Relaxed structures from a DFT study of Cr on Ir's site at the 1/2⟨110⟩ edge dislocation in Ir (Fm-3m)

They can include metastable forms and reference structures, such as a clean host or a free molecule. Learned potentials proposed many of the starting structures, and made any amorphous part.

The defect in the perfect supercell (CrIr287), relaxed in PBEsol with the first 48 atoms held:
288
Lattice="21.6691 0 0 10.8345 19.9043 0 0 0 9.383" pbc="T T T"
Ir 5.417 6.635 0
Ir 8.126 6.635 0
Ir 10.835 6.635 0
Ir 13.543 6.635 0
Ir 9.48 2.212 0.782
Ir 17.606 8.846 0.782
Ir 20.315 8.846 0.782
Ir 23.023 8.846 0.782
Ir 20.315 15.481 0.782
Ir 8.126 4.423 1.564
Ir 10.835 4.423 1.564
Ir 18.96 11.058 1.564
Ir 21.669 11.058 1.564
Ir 9.48 0 2.346
Ir 6.772 6.635 2.346
Ir 9.48 6.635 2.346
Ir 12.189 6.635 2.346
Ir 20.315 13.27 2.346
Ir 16.252 8.846 3.128
Ir 18.96 8.846 3.128
Ir 21.669 8.846 3.128
Ir 24.378 8.846 3.128
Ir 9.48 4.423 3.91
Ir 20.315 11.058 3.91
Ir 5.417 6.635 4.692
Ir 8.126 6.635 4.692
Ir 10.835 6.635 4.692
Ir 13.543 6.635 4.692
Ir 9.48 2.212 5.473
Ir 17.606 8.846 5.473
Ir 20.315 8.846 5.473
Ir 23.023 8.846 5.473
Ir 20.315 15.481 5.473
Ir 8.126 4.423 6.255
Ir 10.835 4.423 6.255
Ir 18.96 11.058 6.255
Ir 21.669 11.058 6.255
Ir 9.48 0 7.037
Ir 6.772 6.635 7.037
Ir 9.48 6.635 7.037
Ir 12.189 6.635 7.037
Ir 20.315 13.27 7.037
Ir 16.252 8.846 7.819
Ir 18.96 8.846 7.819
Ir 21.669 8.846 7.819
Ir 24.378 8.846 7.819
Ir 9.48 4.423 8.601
Ir 20.315 11.058 8.601
Ir 5.415 0 0
Ir 8.126 0 0
Ir 10.835 0 0
Ir 13.545 0 0
Ir 16.252 6.635 0
Ir 18.961 6.634 0.001
Ir 21.668 6.634 0.001
Ir 24.377 6.634 0
Ir 16.251 13.27 -0.001
Ir 18.96 13.27 0
Ir 21.669 13.27 0
Ir 24.379 13.27 -0.001
Ir 13.536 19.901 0
Ir 27.094 19.901 0
Ir 1.357 2.216 0.783
Ir 4.062 2.21 0.782
Ir 6.772 2.211 0.782
Ir 12.189 2.212 0.782
Ir 14.898 2.21 0.782
Ir 17.603 2.217 0.783
Ir 20.314 2.205 0.779
Ir 6.772 8.846 0.781
Ir 9.48 8.847 0.781
Ir 12.189 8.846 0.782
Ir 14.897 8.846 0.782
Ir 25.732 8.846 0.782
Ir 9.48 15.513 0.761
Ir 12.184 15.485 0.78
Ir 14.893 15.483 0.78
Ir 17.605 15.481 0.781
Ir 23.025 15.481 0.781
Ir 25.736 15.483 0.78
Ir 28.446 15.484 0.78
Ir 10.814 17.693 1.531
Ir 29.814 17.693 1.531
Ir 2.707 4.421 1.564
Ir 5.417 4.423 1.564
Ir 13.543 4.423 1.564
Ir 16.253 4.421 1.564
Ir 18.961 4.422 1.564
Ir 21.668 4.421 1.564
Ir 8.126 11.059 1.563
Ir 10.835 11.059 1.563
Ir 13.542 11.059 1.563
Ir 16.252 11.058 1.563
Ir 24.378 11.058 1.564
Ir 27.087 11.059 1.563
Ir 13.535 17.694 1.562
Ir 16.25 17.693 1.565
Ir 18.96 17.693 1.564
Ir 21.669 17.693 1.564
Ir 24.379 17.693 1.565
Ir 27.093 17.693 1.561
Ir 4.058 -0.002 2.345
Ir 6.771 0 2.346
Ir 12.189 0 2.346
Ir 14.902 -0.002 2.344
Ir 4.062 6.632 2.346
Ir 14.899 6.632 2.346
Ir 17.607 6.634 2.346
Ir 20.315 6.632 2.348
Ir 23.023 6.634 2.346
Ir 12.186 13.274 2.345
Ir 14.897 13.27 2.345
Ir 17.605 13.27 2.346
Ir 23.024 13.27 2.345
Ir 25.733 13.27 2.345
Ir 28.444 13.273 2.344
Ir 12.184 19.901 2.341
Ir 28.445 19.901 2.341
Ir 31.148 19.899 2.345
Ir 9.48 13.266 2.35
Ir 2.707 2.209 3.129
Ir 5.417 2.211 3.128
Ir 8.125 2.211 3.128
Ir 10.835 2.211 3.128
Ir 13.544 2.211 3.128
Ir 16.253 2.209 3.128
Ir 18.961 2.207 3.125
Ir 21.669 2.208 3.125
Ir 5.418 8.847 3.127
Ir 8.126 8.847 3.127
Ir 10.835 8.847 3.127
Ir 13.543 8.847 3.127
Ir 10.831 15.488 3.126
Ir 13.539 15.483 3.126
Ir 16.25 15.482 3.127
Ir 18.96 15.481 3.127
Ir 21.669 15.481 3.127
Ir 24.379 15.482 3.127
Ir 27.09 15.483 3.126
Ir 29.798 15.487 3.126
Ir 4.062 4.422 3.91
Ir 6.771 4.423 3.91
Ir 12.189 4.423 3.91
Ir 14.898 4.422 3.91
Ir 17.607 4.421 3.91
Ir 20.314 4.42 3.91
Ir 23.022 4.421 3.91
Ir 6.773 11.06 3.909
Ir 9.48 11.061 3.909
Ir 12.188 11.06 3.91
Ir 14.897 11.059 3.909
Ir 17.606 11.058 3.909
Ir 23.024 11.058 3.909
Ir 25.732 11.059 3.909
Ir 12.194 17.693 3.91
Ir 14.897 17.693 3.91
Ir 17.607 17.693 3.91
Ir 20.315 17.693 3.91
Ir 23.022 17.693 3.909
Ir 25.733 17.692 3.909
Ir 28.435 17.693 3.909
Ir 31.149 17.693 3.909
Ir 5.416 -0.001 4.692
Ir 8.126 0 4.692
Ir 10.835 0 4.692
Ir 13.545 -0.001 4.692
Ir 16.252 6.634 4.692
Ir 18.96 6.634 4.692
Ir 21.669 6.634 4.692
Ir 24.377 6.634 4.692
Ir 8.127 13.273 4.694
Ir 10.834 13.274 4.694
Ir 13.542 13.272 4.691
Ir 16.251 13.271 4.691
Ir 18.96 13.27 4.691
Ir 21.669 13.27 4.691
Ir 24.378 13.27 4.691
Ir 27.088 13.272 4.691
Ir 10.831 19.898 4.693
Ir 13.54 19.902 4.693
Ir 27.09 19.902 4.693
Ir 29.798 19.898 4.693
Ir 1.351 2.208 5.475
Ir 4.062 2.211 5.475
Ir 6.771 2.211 5.474
Ir 12.19 2.211 5.473
Ir 14.898 2.211 5.474
Ir 17.609 2.207 5.474
Ir 20.315 2.215 5.469
Ir 6.772 8.847 5.473
Ir 9.48 8.849 5.471
Ir 12.188 8.847 5.473
Ir 14.896 8.849 5.474
Ir 25.733 8.849 5.474
Ir 9.481 15.486 5.474
Ir 12.185 15.484 5.478
Ir 14.893 15.483 5.475
Ir 17.606 15.481 5.473
Ir 23.024 15.481 5.473
Ir 25.737 15.483 5.475
Ir 28.445 15.484 5.478
Ir 2.708 4.422 6.256
Ir 5.417 4.423 6.256
Ir 13.543 4.423 6.256
Ir 16.253 4.422 6.256
Ir 18.96 4.422 6.256
Ir 21.669 4.422 6.256
Ir 8.127 11.06 6.256
Ir 10.834 11.059 6.255
Ir 13.542 11.06 6.255
Ir 16.252 11.059 6.256
Ir 24.378 11.059 6.256
Ir 27.088 11.06 6.255
Ir 10.815 17.692 6.288
Ir 13.536 17.692 6.258
Ir 16.25 17.693 6.254
Ir 18.96 17.693 6.255
Ir 21.669 17.693 6.255
Ir 24.379 17.693 6.254
Ir 27.095 17.691 6.257
Ir 29.816 17.692 6.288
Ir 6.77 0 7.038
Ir 12.19 0 7.037
Ir 4.063 6.635 7.037
Ir 14.898 6.635 7.037
Ir 17.606 6.635 7.038
Ir 20.315 6.634 7.039
Ir 23.023 6.635 7.038
Ir 9.48 13.276 7.04
Ir 12.192 13.264 7.036
Ir 14.897 13.271 7.037
Ir 17.606 13.27 7.037
Ir 23.023 13.27 7.037
Ir 25.733 13.271 7.037
Ir 28.438 13.264 7.036
Ir 12.184 19.901 7.039
Ir 14.893 19.902 7.039
Ir 25.736 19.902 7.039
Ir 28.446 19.9 7.039
Ir 31.149 19.872 7.058
Ir 2.705 2.208 7.82
Ir 5.416 2.211 7.82
Ir 8.126 2.211 7.819
Ir 10.835 2.211 7.819
Ir 13.544 2.211 7.82
Ir 16.255 2.208 7.82
Ir 18.963 2.205 7.82
Ir 21.666 2.205 7.82
Ir 5.418 8.847 7.819
Ir 8.127 8.847 7.818
Ir 10.834 8.847 7.818
Ir 13.543 8.847 7.819
Ir 10.815 15.512 7.829
Ir 13.536 15.484 7.819
Ir 16.25 15.481 7.819
Ir 18.96 15.481 7.819
Ir 21.669 15.481 7.819
Ir 24.38 15.481 7.819
Ir 27.094 15.484 7.819
Ir 29.815 15.512 7.829
Ir 4.062 4.422 8.601
Ir 6.772 4.423 8.601
Ir 12.189 4.423 8.601
Ir 14.899 4.422 8.601
Ir 17.607 4.423 8.601
Ir 20.315 4.418 8.601
Ir 23.022 4.422 8.601
Ir 6.773 11.059 8.602
Ir 9.48 11.063 8.601
Ir 12.188 11.058 8.602
Ir 14.897 11.059 8.601
Ir 17.606 11.058 8.601
Ir 23.023 11.058 8.601
Ir 25.733 11.059 8.601
Ir 12.149 17.693 8.601
Ir 14.899 17.693 8.601
Ir 17.602 17.692 8.601
Ir 20.315 17.693 8.601
Ir 23.027 17.693 8.601
Ir 25.73 17.693 8.601
Ir 28.481 17.692 8.601
Cr 31.149 17.693 8.601
Ir 8.129 13.276 9.382
Ir 10.832 13.276 9.382
Ir 13.54 13.273 9.382
Ir 27.09 13.272 9.382
Ir 29.814 19.873 9.373
Ir 32.484 19.873 9.373
